Relaxed surfaces of LiRhGa2Fe2O8 (P43212)

Miller indices refer to the conventional cell with roughly a = 8.3 Å, c = 8.3 Å. A slab's termination, or an adsorbate's site, needn't be the most stable one. Unless it was free, the lattice is the bulk crystal's, which may come from another functional.

A (110) slab (16 Fe, 16 Ga, 8 Li, 64 O and 8 Rh atoms), relaxed in r2SCAN+U:
112
Lattice="8.3172 0 0 0 11.7724 0 0 0 26.2035" pbc="T T F"
O 2.284 1.761 7.241
O 1.875 10.013 7.241
O 5.907 1.518 7.367
O 6.569 10.255 7.367
Ga 4.018 1.497 7.579
Ga 0.141 10.276 7.578
Fe 1.072 1.587 8.637
Fe 3.087 10.186 8.637
Rh 6.238 0 8.721
O 8.287 0.021 8.679
O 4.34 3.032 8.671
O 8.126 3.011 8.658
O 8.233 5.804 8.653
O 4.243 5.968 8.653
O 8.136 8.74 8.671
O 4.35 8.761 8.657
O 4.189 11.751 8.679
Ga 6.26 2.788 8.808
Fe 3.237 4.5 8.836
Fe 0.922 7.272 8.836
Ga 6.216 8.985 8.808
Li 6.238 5.886 8.893
O 6.28 4.33 10.027
O 6.196 7.442 10.026
Rh 8.289 4.433 10.083
Rh 4.187 7.339 10.083
O 6.153 1.45 10.16
O 2.005 4.37 10.209
O 2.154 7.402 10.209
O 6.323 10.323 10.159
Li 4.161 1.382 10.299
O 2.094 1.535 10.289
O 2.065 10.238 10.289
Li 8.315 10.39 10.299
Rh 2.079 0 11.624
Ga 2.142 2.989 11.587
O 0.077 3.07 11.628
Fe 5.218 4.41 11.627
O 8.285 5.777 11.622
Li 2.08 5.886 11.616
O 4.191 5.996 11.622
Fe 7.258 7.362 11.627
O 4.081 8.702 11.628
Ga 2.016 8.783 11.587
O 4.104 0.056 11.749
Fe 7.283 1.482 11.673
O 4.075 2.901 11.74
O 0.084 8.871 11.74
Fe 5.192 10.29 11.673
O 0.055 11.717 11.749
O 2.175 1.511 12.996
O 1.984 4.342 13.01
O 2.174 7.43 13.01
O 1.983 10.262 12.996
Ga 4.217 1.447 13.103
Ga 0.058 4.439 13.1
Ga 4.1 7.333 13.1
Ga 8.259 10.326 13.103
O 6.143 1.544 13.194
O 6.334 4.375 13.208
O 6.142 7.397 13.208
O 6.333 10.229 13.194
O 8.233 2.985 14.464
Fe 3.125 4.404 14.531
O 8.262 5.83 14.454
O 4.214 5.942 14.454
Fe 1.034 7.368 14.531
O 4.242 8.787 14.463
Li 6.238 0 14.588
O 4.126 0.11 14.581
Fe 1.06 1.476 14.577
O 4.236 2.816 14.576
Ga 6.301 2.897 14.616
Rh 6.238 5.886 14.58
Ga 6.175 8.875 14.616
O 8.24 8.957 14.576
Fe 3.099 10.297 14.577
O 0.033 11.663 14.581
O 6.252 4.351 15.915
Li 0.002 4.504 15.905
Li 4.156 7.268 15.905
O 6.223 7.421 15.914
O 6.163 1.516 15.994
O 1.994 4.436 16.044
O 2.164 7.336 16.044
O 6.312 10.256 15.994
Rh 4.13 1.453 16.121
Rh 0.028 10.319 16.121
O 2.121 1.556 16.177
O 2.037 10.216 16.177
Li 2.079 0 17.311
Fe 7.395 1.386 17.367
Ga 2.101 3.098 17.396
Ga 2.057 8.674 17.395
Fe 5.081 10.386 17.367
O 0.181 2.854 17.533
O 3.968 2.875 17.546
O 0.031 5.908 17.524
Rh 2.079 5.886 17.483
O 4.128 5.865 17.524
O 0.191 8.897 17.546
O 3.978 8.918 17.532
O 4.074 0.082 17.55
Fe 5.23 4.299 17.567
Fe 7.245 7.473 17.567
O 0.084 11.69 17.551
Ga 8.176 4.39 18.625
Ga 4.299 7.383 18.625
O 1.748 4.369 18.837
O 2.41 7.404 18.837
O 6.442 4.127 18.962
O 6.033 7.647 18.962
